Relaxed crystal structures

MgGa2O4 (Imma), no spin, relaxed in r2SCAN+U:
{"group": "Imma", "cell": {"a": 5.898, "b": 5.814, "c": 8.241}, "sites": [["Mg", "4b", 0, 0, 0.5], ["Ga", "4d", 0.25, 0.25, 0.75], ["Ga", "4e", 0, 0.25, 0.1153], ["O", "8h", 0, 0.9859, 0.2503], ["O", "8i", 0.2589, 0.25, 0.9875]]}

MnCr2O7 (C2), relaxed in r2SCAN+U:
{"group": "C2", "cell": {"a": 7.285, "b": 8.187, "c": 4.877, "beta": 102.9}, "sites": [["Mn", "2a", 0, 0.349, 0], ["Cr", "4c", 0.1979, -0.0109, 0.4134], ["O", "2b", 0, 0.899, 0.5], ["O", "4c", 0.3559, 0.0163, 0.7011], ["O", "4c", 0.1386, 0.1629, 0.2624], ["O", "4c", 0.2758, 0.868, 0.2031]]}
